Relaxed structures from a DFT study of one Kr atom in hydrogenated amorphous silicon carbonitride (SiCN:H) with 21% H (modelled as Si46N32C26H28)

They can include metastable forms, forms that only their symmetry keeps from distorting, and reference structures, such as a clean host or a free molecule. Many lattices were held, and may come from another functional. Learned potentials proposed many of the starting structures, and made any amorphous part.

A cell of the film with one added Kr (26 C, 28 H, 1 Kr, 32 N and 46 Si atoms), relaxed in r2SCAN+rVV10:
133
Lattice="11.2932 -0.0652 0.0186 -0.0687 11.1147 0.2766 0.0202 0.2723 11.0325" pbc="T T T"
N 8.843 1.58 0.212
C 5.471 1.452 0.407
N 8.248 5.836 0.416
Si 1.466 2.792 0.5
N 2.674 11 0.53
Si 6.947 9.154 0.603
C 5.258 9.833 0.706
Si 9.906 2.876 0.807
C 4.556 4.509 0.856
Si 2.927 5.477 0.91
N 11.089 10.886 0.887
H 10.773 7.336 1.014
Si 4.333 8.248 1.148
N 11.165 6.418 1.217
H 9.206 8.958 1.269
C 8.542 9.84 1.3
C 6.01 7.352 1.381
N 0.108 2.344 1.51
Si 4.579 2.752 1.513
C 2.823 2.27 1.588
Si 5.732 0.125 1.743
Si 2.797 0.469 1.919
Si 5.648 5.403 1.921
Si 8.38 5.368 2.1
Si 0.022 0.693 2.156
H 10.599 4.287 2.15
C 9.588 3.939 2.293
N 6.999 4.387 2.28
H 2.493 2.753 2.517
N 7.074 0.388 2.623
N 3.521 8.345 2.699
C 2.252 5.774 2.816
Si 0.394 6.262 2.813
N 1.443 0.122 2.917
Si 8.443 10.725 3.008
N 8.052 6.843 3.083
C 4.21 11.124 3.109
Si 6.332 7.346 3.25
C 5.087 2.757 3.347
C 9.933 0.748 3.35
H 11.205 4.948 3.388
C 5.03 6.017 3.478
Si 6.866 3.274 3.619
Si 9.785 2.632 3.664
Si 3.471 6.9 3.658
Si 4.129 9.477 3.839
H 1.79 3.215 3.945
C 10.767 7.334 4.059
H 11.223 8.332 4.14
N 5.796 8.797 4.082
Si 4.629 1.148 4.253
N 8.207 2.554 4.315
Si 4.857 4.382 4.334
Si 2.202 4.582 4.305
Si 8.906 7.636 4.357
C 8.59 9.563 4.582
N 6.4 4.29 4.894
Si 1.788 11.044 4.895
N 2.858 9.659 5.066
Si 6.78 9.735 5.181
C 5.937 0.218 5.279
C 3.027 1.224 5.278
Si 9.708 10.986 5.343
H 2.645 2.229 5.433
N 10.515 3.037 5.358
N 3.58 4.491 5.43
N 1.085 5.215 5.361
H 6.759 0.905 5.486
N 3.45 7.161 5.456
Si 0.058 6.59 5.596
N 7.998 6.827 5.67
Si 8.861 2.656 5.913
H 0.277 0.977 5.977
Si 7.1 5.306 5.956
C 0.211 11.025 5.953
H 3.265 0.841 6.283
Si 2.606 8.447 6.271
N 8.926 0.895 6.4
Si 0.259 4.128 6.399
H 7.824 7.484 6.436
H 6.766 9.107 6.535
H 5.411 11.129 6.535
N 8.193 4.114 6.557
Si 3.907 5.859 6.553
C 0.876 7.898 6.58
H 0.111 8.651 6.794
H 0.383 10.496 6.897
N 5.702 5.786 6.985
C 10.684 5.554 7.104
Kr 5.44 2.489 7.172
Si 9.237 4.705 7.726
Si 0.81 6.585 7.876
N 1.159 3.635 7.955
H 6.866 7.829 8.027
Si 8.909 1.064 8.141
C 2.693 6.049 8.096
C 3.171 8.871 8.077
H 4.272 8.903 8.176
C 9.66 2.796 8.325
Si 6.607 6.416 8.31
H 2.833 9.897 8.287
H 6.58 0.733 8.687
N 8.199 5.688 8.683
Si 2.469 4.467 8.984
H 4.304 0.398 9.147
N 7.411 1.128 9.117
H 4.174 2.838 9.242
H 9.012 2.931 9.194
Si 11.273 3.065 9.163
H 10.542 10.65 9.204
N 4.085 3.849 9.294
Si 2.564 7.555 9.348
N 9.661 11.072 9.492
C 0.659 7.225 9.568
H 8.14 8.806 9.6
H 1.081 10.678 9.595
H -0.014 8.089 9.654
N 5.881 6.203 9.837
N 1.072 2.117 10.098
Si 5.397 4.565 10.245
Si 8.425 4.923 10.213
N 7.395 8.556 10.238
N 7.019 3.795 10.309
C 10.284 4.358 10.404
Si 1.216 0.434 10.516
H 4.338 7.007 10.539
Si 4.406 0.347 10.632
Si 7.185 2.093 10.576
C 1.746 4.787 10.847
Si 0.215 5.841 10.775
Si 6.953 7.072 10.924
Si 9.569 0.225 10.963
C 3.413 7.394 11.016

A cell of the film with one added Kr (26 C, 28 H, 1 Kr, 32 N and 46 Si atoms), relaxed in r2SCAN+rVV10:
133
Lattice="11.2932 -0.0652 0.0186 -0.0687 11.1147 0.2766 0.0202 0.2723 11.0325" pbc="T T T"
N 8.805 1.558 0.201
C 5.484 1.392 0.414
N 8.25 5.818 0.444
Si 1.438 2.748 0.503
N 2.682 10.954 0.467
Si 6.953 9.116 0.655
Si 9.878 2.848 0.815
C 4.543 4.467 0.848
C 5.282 9.767 0.817
Si 2.921 5.446 0.923
N 11.054 10.852 0.88
H 10.812 7.312 1.004
N 11.186 6.39 1.22
Si 4.338 8.194 1.187
H 9.21 8.956 1.31
C 8.532 9.826 1.338
C 5.996 7.283 1.422
N 0.082 2.315 1.528
Si 4.559 2.702 1.481
C 2.802 2.209 1.573
Si 5.742 0.08 1.774
Si 2.786 0.403 1.875
Si 5.632 5.365 1.944
H 10.588 4.268 2.132
Si 8.37 5.352 2.126
Si 11.288 0.587 2.163
C 9.58 3.922 2.3
N 6.991 4.376 2.334
H 2.481 2.677 2.515
N 7.051 0.356 2.705
N 3.513 8.296 2.725
C 2.238 5.739 2.832
Si 0.378 6.241 2.827
Si 8.432 10.707 3.044
N 8.042 6.832 3.097
N 1.346 11.132 3.12
C 4.196 11.079 3.089
C 5.065 2.738 3.305
Si 6.316 7.316 3.301
C 9.926 0.731 3.363
H 11.176 4.935 3.404
C 5.019 5.966 3.521
Si 6.839 3.237 3.643
Si 9.785 2.619 3.67
Si 3.459 6.857 3.683
Si 4.116 9.445 3.848
H 1.733 3.196 3.941
C 10.739 7.322 4.067
H 11.188 8.324 4.144
N 5.778 8.789 4.131
Si 4.6 1.149 4.189
N 8.208 2.555 4.318
Si 2.164 4.55 4.319
Si 4.81 4.317 4.356
Si 8.871 7.615 4.388
C 8.565 9.552 4.624
Si 1.752 10.997 4.819
N 6.317 4.146 4.989
C 2.975 1.209 5.096
N 2.835 9.632 5.064
Si 6.744 9.79 5.214
C 5.873 0.3 5.329
H 2.595 2.175 5.403
N 10.503 3.032 5.373
N 1.061 5.209 5.373
Si 9.695 10.973 5.358
H 6.677 1.012 5.54
N 3.537 4.44 5.46
N 3.426 7.131 5.47
Si 0.037 6.588 5.601
N 7.901 6.786 5.664
H 0.283 0.969 5.929
Si 8.849 2.645 5.919
C 0.209 11.012 5.927
H 3.289 0.699 5.999
Si 7.031 5.239 5.982
Si 2.585 8.427 6.277
N 8.915 0.883 6.397
Si 0.229 4.132 6.42
H 7.646 7.468 6.387
N 8.162 4.089 6.576
Si 3.87 5.833 6.566
C 0.851 7.896 6.587
H 6.727 9.166 6.573
H 5.325 11.226 6.582
H 0.087 8.653 6.784
H 0.408 10.498 6.874
N 5.662 5.739 7.03
C 10.648 5.564 7.102
Si 9.212 4.704 7.728
Si 0.781 6.58 7.881
N 1.111 3.674 7.995
H 6.836 7.823 8.026
Si 8.857 1.076 8.129
Kr 2.978 1.328 8.067
C 2.653 6.037 8.089
C 3.158 8.836 8.083
H 4.258 8.879 8.182
C 9.639 2.797 8.322
H 4.544 3.542 8.326
Si 6.596 6.409 8.33
H 2.81 9.851 8.304
H 6.475 0.918 8.558
N 8.187 5.682 8.701
N 7.327 1.229 9.019
Si 2.471 4.469 9.001
H 8.969 2.941 9.173
Si 11.232 3.064 9.185
N 4.158 3.875 9.213
H 10.417 10.597 9.192
Si 2.556 7.527 9.356
H 4.6 11.11 9.503
N 9.568 11.068 9.499
C 0.651 7.2 9.58
H 0.985 10.628 9.604
H -0.019 8.063 9.693
H 8.149 8.797 9.651
N 5.891 6.209 9.866
N 0.983 2.087 10.123
Si 5.399 4.567 10.245
Si 8.42 4.916 10.232
N 7.011 3.8 10.333
N 7.396 8.541 10.278
C 10.271 4.338 10.422
Si 1.18 0.396 10.507
Si 7.15 2.091 10.55
H 4.334 6.977 10.552
Si 4.471 0.238 10.656
C 1.762 4.743 10.843
Si 0.218 5.807 10.779
Si 6.956 7.054 10.957
C 3.408 7.364 11.028
Si 9.466 11.323 11.247

A cell of the film with one added Kr (26 C, 28 H, 1 Kr, 32 N and 46 Si atoms), relaxed in r2SCAN+rVV10:
133
Lattice="11.2932 -0.0652 0.0186 -0.0687 11.1147 0.2766 0.0202 0.2723 11.0325" pbc="T T T"
N 8.836 1.596 0.227
C 5.508 1.441 0.428
N 8.266 5.841 0.433
Si 1.488 2.772 0.493
N 2.69 10.997 0.54
Si 6.942 9.153 0.652
C 5.26 9.836 0.743
Si 9.922 2.885 0.812
C 4.582 4.491 0.842
Si 2.961 5.466 0.912
N 11.101 10.886 0.913
H 10.871 7.34 0.992
N 11.237 6.415 1.209
Si 4.347 8.243 1.17
H 9.213 8.977 1.286
C 8.547 9.856 1.32
C 6.016 7.345 1.416
N 0.125 2.346 1.514
Si 4.594 2.737 1.501
C 2.839 2.259 1.586
Si 5.748 0.127 1.775
Si 2.815 0.463 1.933
Si 5.667 5.388 1.938
H 10.622 4.301 2.138
Si 8.399 5.374 2.115
Si 0.044 0.696 2.176
C 9.614 3.952 2.295
N 7.022 4.394 2.334
H 2.514 2.757 2.509
N 7.072 0.364 2.696
N 3.543 8.33 2.725
C 2.286 5.762 2.826
Si 0.425 6.261 2.818
N 1.465 0.125 2.942
Si 8.459 10.727 3.031
N 8.081 6.867 3.064
C 4.222 11.13 3.138
C 5.086 2.752 3.328
Si 6.353 7.346 3.287
C 9.952 0.756 3.362
H 11.233 4.947 3.387
C 5.069 5.988 3.513
Si 6.867 3.25 3.644
Si 9.815 2.646 3.666
Si 3.511 6.881 3.677
H 1.793 3.204 3.937
Si 4.147 9.477 3.852
C 10.773 7.331 4.073
H 11.216 8.335 4.147
N 5.814 8.823 4.106
Si 4.628 1.174 4.278
N 8.241 2.571 4.314
Si 2.214 4.565 4.306
Si 4.853 4.341 4.355
Si 8.901 7.631 4.37
C 8.601 9.575 4.604
Si 1.817 11.042 4.922
N 6.35 4.146 4.998
N 2.897 9.662 5.091
Si 6.782 9.815 5.191
C 3.034 1.246 5.308
C 5.936 0.317 5.358
H 2.614 2.239 5.432
N 10.541 3.046 5.362
N 1.102 5.21 5.356
Si 9.73 10.999 5.355
N 3.577 4.463 5.45
N 3.519 7.148 5.464
H 6.745 1.027 5.553
Si 0.102 6.597 5.595
N 7.889 6.798 5.628
Si 8.887 2.666 5.912
H 0.301 0.99 5.971
Si 7.066 5.247 5.977
C 0.233 11.033 5.966
H 3.28 0.898 6.325
H 7.512 7.506 6.266
Si 2.683 8.431 6.281
N 8.95 0.912 6.408
Si 0.281 4.133 6.407
H 6.742 9.15 6.532
N 8.22 4.119 6.561
Si 3.923 5.837 6.562
C 0.966 7.886 6.558
H 5.408 11.233 6.618
H 0.271 8.702 6.703
H 0.397 10.527 6.925
N 5.698 5.728 7.028
C 10.713 5.572 7.104
Si 9.262 4.727 7.726
Kr 9.374 8.68 7.77
Si 0.85 6.595 7.873
N 1.188 3.628 7.953
H 6.794 7.831 8.029
Si 8.901 1.124 8.142
C 2.714 6.029 8.089
C 3.235 8.85 8.089
H 4.334 8.891 8.202
C 9.686 2.838 8.322
Si 6.614 6.411 8.326
H 2.888 9.873 8.302
H 4.562 3.375 8.367
H 6.511 1.023 8.534
N 8.218 5.703 8.689
N 7.368 1.242 9.037
Si 2.526 4.437 8.974
Si 0.008 3.131 9.143
H 4.344 0.391 9.154
H 9.045 2.96 9.199
N 4.189 3.807 9.217
H 10.496 10.703 9.227
Si 2.617 7.532 9.351
N 9.656 11.182 9.539
C 0.717 7.22 9.572
H 1.074 10.652 9.62
H 0.069 8.093 9.702
H 8.13 8.836 9.671
N 5.909 6.207 9.861
N 1.074 2.101 10.1
Si 5.429 4.557 10.233
Si 8.454 4.941 10.222
N 7.049 3.817 10.324
N 7.375 8.569 10.282
C 10.319 4.365 10.413
Si 1.226 0.423 10.529
Si 4.43 0.355 10.639
Si 7.188 2.115 10.568
H 4.378 7.001 10.565
C 1.81 4.758 10.825
Si 0.272 5.827 10.767
Si 9.578 0.254 10.999
Si 6.963 7.075 10.954
C 3.444 7.382 11.028

A cell of the film with one added Kr (26 C, 28 H, 1 Kr, 32 N and 46 Si atoms), relaxed in r2SCAN+rVV10:
133
Lattice="11.2786 -0.0256 -0.1867 -0.0251 11.1966 0.0234 -0.1869 0.023 10.8884" pbc="T T T"
N 6.582 1.08 0.235
Si 4.716 0.799 0.323
Si 3.681 5.936 0.289
C 0.523 0.41 0.467
Si 1.681 1.866 0.506
Si 0.586 4.578 0.519
Si 7.111 5.469 0.509
H 2.518 8.127 0.502
C 3.559 7.835 0.689
H 1.056 10.684 0.727
Kr 11.227 8.003 0.848
Si 9.141 2.987 0.934
N 7.717 3.932 1.022
H 5.141 4.23 1.008
N 7.686 9.971 1.034
C 2.264 5.061 1.119
C 5.288 5.326 1.128
Si 7.001 8.345 1.062
N 10.497 4.05 1.391
N 7.833 6.847 1.452
Si 10.558 0.422 1.688
H 4.572 0.828 1.791
H 7.127 3.591 1.778
Si 7.47 0.257 1.876
H 10.138 10.215 1.899
C 8.923 1.407 1.982
H 3.304 2.427 2.311
N 5.824 8.523 2.296
C 2.316 1.959 2.351
Si 4.113 8.276 2.409
H 2.522 0.878 2.482
Si 2.509 4.669 2.79
Si 10.509 4.568 3.031
Si 5.217 5.492 3.005
Si 8.143 6.43 3.14
N 9.872 6.13 3.427
H 9.442 8.994 3.373
N 3.424 9.62 3.387
C -0.055 1.054 3.479
N 6.959 5.133 3.521
N 4.166 6.915 3.465
Si 9.579 1.814 3.708
N 3.993 4.388 3.672
C 6.739 10.827 3.698
Si 1.196 2.347 3.837
C 1.011 4.269 3.751
Si 6.597 8.872 3.813
N 9.365 3.54 3.889
C 10.05 9.012 4.287
Si 4.79 10.46 4.306
H 7.157 2.736 4.525
C 7.637 7.528 4.531
Si 10.764 10.767 4.531
Si 7.827 4.039 4.628
Si 10.604 7.223 4.617
Si 2.57 9.665 5.02
H 5.609 3.032 5.121
Si 4.327 7.441 5.123
C 5.399 8.936 5.145
C 9.412 0.742 5.22
N 0.923 6.878 5.202
Si 1.192 5.181 5.346
Si 7.694 0.059 5.387
H 5.915 1.249 5.4
H 10.566 3.789 5.408
Si 4.184 4.659 5.433
C 3.683 0.022 5.485
N 1.455 2.209 5.603
Si 8.821 8.42 5.645
N 5.182 6.034 5.688
C 0.983 10.458 5.659
H 4.181 2.429 5.823
Si 2.066 0.693 6.033
C 4.981 3.168 6.009
Si 6.837 6.4 6.006
N 6.597 1.123 6.148
C 11.125 4.408 6.123
C 2.98 8.193 6.133
N 2.716 5.04 6.172
N 9.809 7.057 6.237
C 7.904 4.891 6.388
C 7.909 9.774 6.547
Si 6.231 9.05 6.738
Si 1.457 7.48 6.825
Si 9.736 5.355 6.867
H 3.583 8.622 6.946
Si 9.801 1.034 7.032
Si 0.782 3.025 7.026
Si 5.908 2.23 7.305
Si 3.989 11.083 7.32
N 6.672 7.487 7.365
Si 0.647 10.294 7.536
H 8.495 1.35 7.586
N 5.099 9.855 7.703
N 10.872 2.143 7.758
N 0.689 8.636 7.843
N 10.27 10.726 7.797
C 2.173 0.243 7.884
Si 2.634 5.02 7.964
N 1.395 6.201 7.999
C 4.624 1.359 8.217
Si 8.698 10.04 8.216
C 2.127 3.304 8.251
Si 7.831 4.363 8.325
H -0.133 8.272 8.327
N 7.006 2.808 8.533
N 9.574 4.469 8.468
H 5.395 10.025 8.651
Si 2.93 1.728 8.805
H 4.421 6.403 8.895
H 1.116 6.558 8.909
H 5.145 0.844 9.023
Si 7.258 7.485 8.999
N 8.756 8.454 8.953
H 3.555 8.567 9.088
Si 10.342 3.014 9.184
H 1.566 3.468 9.189
H 6.079 5.656 9.243
C 3.85 5.546 9.288
N 7.657 11.097 9.25
H 4.551 4.703 9.394
C 7.149 5.682 9.509
Si 7.549 1.599 9.731
H 9.24 8.455 9.854
N 9.073 2.348 10.197
C 6.206 8.414 10.203
Si 4.367 8.777 10.304
H -0.125 0.295 10.37
N 0.461 3.109 10.514
H -0.128 5.632 10.486
Si 6.585 10.356 10.463
N 3.06 1.628 10.568
N 4.777 10.456 10.595

A cell of the film with one added Kr (26 C, 28 H, 1 Kr, 32 N and 46 Si atoms), relaxed in r2SCAN+rVV10:
133
Lattice="11.2786 -0.0256 -0.1867 -0.0251 11.1966 0.0234 -0.1869 0.023 10.8884" pbc="T T T"
Kr 0.305 8.834 0.098
N 6.578 1.045 0.194
Si 1.891 2.635 0.228
H 0.129 6.08 0.189
Si 4.709 0.851 0.317
Si 3.666 5.713 0.267
Si 7.074 5.447 0.472
H 2.468 7.952 0.537
C 0.83 1.106 0.637
Si 0.455 4.692 0.582
C 3.503 7.648 0.706
H 1.518 0.295 0.938
Si 9.096 2.976 0.914
N 7.679 3.917 0.998
C 2.306 4.412 1.013
Si 6.97 8.332 1.025
N 7.688 9.943 0.999
H 5.211 4.125 1.056
C 5.269 5.233 1.119
N 10.452 4.005 1.398
N 7.803 6.831 1.399
H 10.443 10.416 1.52
Si 10.709 0.664 1.638
H 4.54 0.962 1.773
H 7.145 3.65 1.823
Si 7.507 0.221 1.857
C 8.941 1.409 1.965
N 5.786 8.519 2.249
H 2.564 1.28 2.369
Si 4.086 8.21 2.404
Si 2.641 3.926 2.784
Si 10.507 4.512 3.049
Si 5.197 5.469 2.988
C 2.726 2.073 3.091
Si 8.14 6.414 3.087
H 9.455 8.998 3.281
N 9.877 6.105 3.368
N 3.397 9.576 3.369
C -0.05 1.077 3.518
N 6.956 5.131 3.474
N 4.185 6.88 3.465
H 3.659 1.88 3.616
Si 9.563 1.804 3.712
C 1.009 4.173 3.74
N 4.086 4.344 3.683
C 6.74 10.806 3.663
Si 6.572 8.859 3.765
N 9.332 3.521 3.899
Si 1.179 2.288 4.069
C 10.049 9.007 4.207
Si 4.757 10.43 4.287
H 7.085 2.74 4.473
C 7.626 7.522 4.471
Si 10.759 10.755 4.513
Si 7.781 4.029 4.588
Si 10.603 7.209 4.551
Si 2.546 9.628 5.006
H 5.528 2.954 5.124
Si 4.321 7.413 5.108
C 5.391 8.915 5.113
C 9.4 0.716 5.208
N 0.911 6.845 5.152
Si 1.194 5.144 5.282
Si 7.688 0.033 5.352
H 5.901 1.218 5.361
H 10.552 3.764 5.436
Si 4.203 4.637 5.412
C 3.638 11.161 5.528
Si 8.812 8.419 5.573
N 5.176 6.018 5.692
C 0.965 10.426 5.657
N 1.353 2.132 5.771
H 4.101 2.433 5.896
C 4.944 3.133 6.033
Si 6.828 6.396 5.956
Si 2.052 0.634 6.096
N 6.589 1.096 6.103
C 11.114 4.419 6.118
N 2.715 5.014 6.118
C 2.965 8.155 6.108
N 9.785 7.057 6.165
C 7.864 4.884 6.325
C 7.908 9.755 6.508
Si 6.232 9.026 6.697
Si 9.686 5.375 6.803
Si 1.441 7.433 6.773
H 3.562 8.577 6.928
Si 9.775 1.015 7.028
Si 0.711 3.031 7.088
Si 5.901 2.178 7.277
N 6.673 7.47 7.322
Si 3.988 10.998 7.329
Si 0.618 10.243 7.53
H 8.448 1.273 7.557
N 5.089 9.765 7.696
N 10.759 2.187 7.774
N 0.634 8.576 7.769
N 10.258 10.712 7.796
C 2.177 0.166 7.928
Si 2.634 4.98 7.893
N 1.406 6.168 7.966
H 11.094 8.172 8.056
C 4.641 1.279 8.183
C 2.148 3.262 8.2
Si 8.669 10.026 8.194
Si 7.736 4.392 8.255
N 9.463 4.582 8.42
N 6.989 2.798 8.488
H 5.369 9.819 8.662
Si 2.966 1.702 8.752
H 4.36 6.366 8.932
H 1.15 6.541 8.876
N 8.695 8.44 8.94
H 5.139 0.781 9.013
Si 7.199 7.479 8.968
Si 10.209 3.159 9.103
H 1.614 3.561 9.111
H 3.453 8.602 9.138
H 5.99 5.68 9.236
N 7.626 11.083 9.226
H 4.554 4.632 9.312
C 3.826 5.458 9.256
C 7.062 5.679 9.475
Si 7.538 1.592 9.692
H 9.123 8.464 9.866
N 9.04 2.387 10.166
N 0.329 3.536 10.235
C 6.139 8.416 10.178
Si 4.292 8.742 10.349
H 0.351 0.869 10.49
N 3.173 1.835 10.501
Si 6.534 10.37 10.458
N 4.698 10.445 10.669

A cell of the film with one added Kr (26 C, 28 H, 1 Kr, 32 N and 46 Si atoms), relaxed in r2SCAN+rVV10:
133
Lattice="11.2786 -0.0256 -0.1867 -0.0251 11.1966 0.0234 -0.1869 0.023 10.8884" pbc="T T T"
N 4.969 10.519 -0.002
N 6.64 1.122 0.169
Si 1.881 2.655 0.226
H 0.176 6.146 0.249
Si 3.666 5.661 0.311
Si 4.773 0.979 0.357
Si 7.081 5.471 0.475
H 2.439 7.962 0.507
C 0.822 1.126 0.584
Si 0.471 4.728 0.597
C 3.486 7.654 0.664
H 1.515 0.309 0.859
Si 9.114 2.998 0.909
N 7.701 3.945 0.997
Si 6.991 8.373 1.007
N 7.737 9.972 1.019
H 5.243 4.132 1.081
C 2.292 4.405 1.07
C 5.288 5.24 1.146
H 10.511 10.363 1.327
N 10.465 4.027 1.392
N 7.814 6.86 1.382
Si 10.719 0.621 1.567
H 4.658 1.311 1.785
H 7.143 3.655 1.797
Si 7.541 0.239 1.874
C 8.973 1.409 1.937
N 5.798 8.53 2.227
H 2.612 1.288 2.347
Si 4.094 8.217 2.365
Si 2.645 3.915 2.82
Si 10.519 4.509 3.048
Si 5.214 5.476 3.001
C 2.737 2.061 3.1
Si 8.157 6.428 3.07
H 9.475 8.967 3.255
N 3.417 9.601 3.31
N 9.886 6.1 3.364
N 4.196 6.894 3.433
C -0.038 1.013 3.455
N 6.976 5.146 3.469
Si 9.593 1.79 3.677
H 3.65 1.861 3.655
N 4.093 4.36 3.703
Si 6.587 8.874 3.741
C 6.751 10.825 3.652
C 1.006 4.137 3.756
N 9.341 3.506 3.877
Si 1.164 2.241 4.032
C 10.068 8.991 4.181
Si 4.765 10.443 4.259
C 7.645 7.542 4.449
H 7.081 2.75 4.45
Si 10.623 7.196 4.544
Si 10.759 10.736 4.484
Si 7.795 4.029 4.572
Si 2.519 9.641 4.91
H 5.545 2.966 5.142
Si 4.335 7.439 5.062
C 5.408 8.934 5.093
C 9.419 0.721 5.176
N 0.917 6.789 5.155
Si 7.702 0.058 5.336
Si 1.2 5.094 5.303
H 5.902 1.229 5.356
H 10.521 3.777 5.405
Si 4.223 4.653 5.429
C 3.631 11.159 5.492
Si 8.834 8.427 5.562
C 0.958 10.396 5.63
N 1.277 2.068 5.732
N 5.203 6.048 5.658
H 4.107 2.466 5.914
Si 6.865 6.418 5.923
C 2.922 8.177 5.986
Si 2.04 0.605 6.076
N 6.592 1.104 6.095
C 4.964 3.151 6.051
C 11.094 4.397 6.111
N 2.728 4.966 6.154
N 9.806 7.064 6.154
C 7.875 4.893 6.304
C 7.953 9.789 6.49
H 3.482 8.733 6.74
Si 6.29 9.056 6.662
Si 9.69 5.385 6.794
Si 1.46 7.383 6.766
Si 9.767 0.988 7.005
Si 0.633 2.963 7.041
Si 5.908 2.178 7.286
N 6.824 7.513 7.277
Si 4.007 10.994 7.292
H 8.42 1.161 7.515
Si 0.643 10.193 7.507
N 5.148 9.8 7.663
N 10.67 2.199 7.769
N 0.69 8.53 7.801
N 10.299 10.698 7.77
C 2.192 0.103 7.895
Si 2.59 4.815 7.936
N 1.432 6.094 7.969
C 2.05 3.11 8.132
C 4.635 1.27 8.181
Si 7.733 4.426 8.239
Si 8.703 10.054 8.196
Kr 4.215 7.127 8.274
H -0.122 8.166 8.301
N 9.458 4.636 8.425
N 7.017 2.815 8.47
H 5.424 9.815 8.634
Si 2.935 1.625 8.74
H 1.125 6.454 8.869
H 5.12 0.746 9.008
H 1.53 3.412 9.049
Si 7.254 7.539 8.969
N 8.755 8.483 8.976
Si 10.205 3.209 9.098
H 4.744 4.875 9.212
H 5.986 5.777 9.246
N 7.671 11.116 9.236
H 3.299 9.205 9.378
C 3.693 4.832 9.492
C 7.06 5.73 9.473
Si 7.574 1.63 9.684
H 3.629 3.813 9.883
H 9.192 8.536 9.901
N 9.062 2.432 10.163
N 0.342 3.602 10.217
C 6.147 8.521 10.159
H 0.34 0.912 10.431
Si 4.281 8.921 10.437
N 3.154 1.815 10.493
Si 6.579 10.443 10.492

A cell of the film with one added Kr (26 C, 28 H, 1 Kr, 32 N and 46 Si atoms), relaxed in r2SCAN+rVV10:
133
Lattice="11.2786 -0.0256 -0.1867 -0.0251 11.1966 0.0234 -0.1869 0.023 10.8884" pbc="T T T"
N 6.615 1.036 0.153
Si 1.882 2.605 0.207
H 0.179 6.104 0.188
Si 4.714 0.842 0.322
Si 3.626 5.835 0.288
Si 7.094 5.477 0.478
C 0.803 1.099 0.61
Si 0.48 4.695 0.564
H 2.408 8.087 0.572
C 3.438 7.741 0.759
H 1.495 0.284 0.892
Si 9.103 2.978 0.894
N 7.682 3.929 0.995
C 2.333 4.409 0.991
Si 6.976 8.333 1.024
N 7.706 9.931 1
H 5.191 4.274 1.193
C 5.268 5.374 1.15
N 10.461 4.012 1.366
N 7.84 6.85 1.392
H 10.517 10.342 1.398
Si 10.716 0.609 1.599
Si 7.525 0.208 1.848
H 4.6 1.064 1.77
H 7.171 3.685 1.843
C 8.964 1.384 1.935
H 2.601 1.283 2.335
N 5.788 8.493 2.255
Si 4.073 8.239 2.437
Si 2.669 3.922 2.762
Si 10.516 4.497 3.022
Si 5.197 5.542 3.012
C 2.754 2.068 3.069
Si 8.157 6.416 3.076
N 9.886 6.088 3.349
H 9.457 8.997 3.255
N 3.407 9.595 3.393
C -0.025 1.037 3.48
N 6.963 5.144 3.46
N 4.161 6.913 3.507
H 3.679 1.865 3.604
Si 9.587 1.781 3.679
C 1.025 4.152 3.705
N 4.106 4.366 3.668
C 6.76 10.783 3.652
N 9.327 3.499 3.849
Si 6.581 8.842 3.765
Si 1.199 2.263 4.037
C 10.061 8.998 4.174
Si 4.776 10.422 4.302
H 7.067 2.756 4.478
Si 10.618 7.202 4.506
C 7.647 7.517 4.468
Si 10.782 10.732 4.49
Si 7.79 4.029 4.566
Si 2.563 9.61 5.022
H 5.413 2.847 5.077
N 0.928 6.841 5.097
C 5.409 8.907 5.126
C 9.431 0.701 5.182
Si 1.205 5.133 5.241
Si 4.325 7.413 5.15
Si 7.724 0.008 5.33
H 5.921 1.178 5.307
H 10.569 3.702 5.375
Si 4.224 4.631 5.406
C 3.657 11.143 5.538
Si 8.842 8.41 5.558
N 1.374 2.106 5.744
N 5.201 6.012 5.703
C 0.975 10.393 5.655
H 4.025 2.468 6.001
C 4.928 3.1 6.025
C 11.116 4.373 6.046
Si 6.859 6.394 5.952
Si 2.067 0.608 6.082
N 6.598 1.052 6.056
N 2.725 5.025 6.097
N 9.833 7.058 6.138
C 2.956 8.131 6.145
C 7.903 4.888 6.297
C 7.947 9.743 6.502
Si 1.388 7.412 6.75
Si 6.27 9.017 6.699
Si 9.736 5.368 6.766
Si 9.817 0.992 7.004
H 3.53 8.559 6.979
Si 0.741 3.022 7.057
Si 5.94 2.131 7.229
N 6.728 7.466 7.322
Si 4.016 10.964 7.327
H 8.485 1.195 7.524
Si 0.652 10.219 7.533
N 5.113 9.729 7.701
N 10.788 2.179 7.755
N 1.185 6.06 7.84
N 0.685 8.557 7.834
N 10.302 10.696 7.784
C 2.194 0.139 7.904
Si 2.573 5.028 7.869
C 4.667 1.242 8.167
C 2.193 3.265 8.187
Si 7.793 4.378 8.204
Si 8.716 10.017 8.187
H -0.152 8.212 8.306
N 7.135 2.729 8.36
N 9.512 4.592 8.39
Si 2.962 1.645 8.732
H 5.381 9.739 8.672
H 0.894 6.403 8.753
H 5.158 0.759 9.012
H 4.537 6.215 8.985
Si 7.252 7.485 8.973
N 8.753 8.442 8.958
Si 10.238 3.163 9.078
H 1.64 3.543 9.095
H 3.022 6.997 9.059
H 6.048 5.732 9.198
C 3.486 6.021 9.228
H 3.416 8.808 9.209
N 7.674 11.06 9.217
C 7.115 5.683 9.46
Si 7.599 1.569 9.646
Kr 4.926 3.659 9.769
H 9.201 8.476 9.879
N 9.067 2.401 10.146
N 0.354 3.545 10.209
C 6.144 8.411 10.172
Si 4.29 8.788 10.394
H 0.328 0.874 10.458
N 3.087 1.672 10.495
Si 6.565 10.379 10.459
N 4.746 10.447 10.735
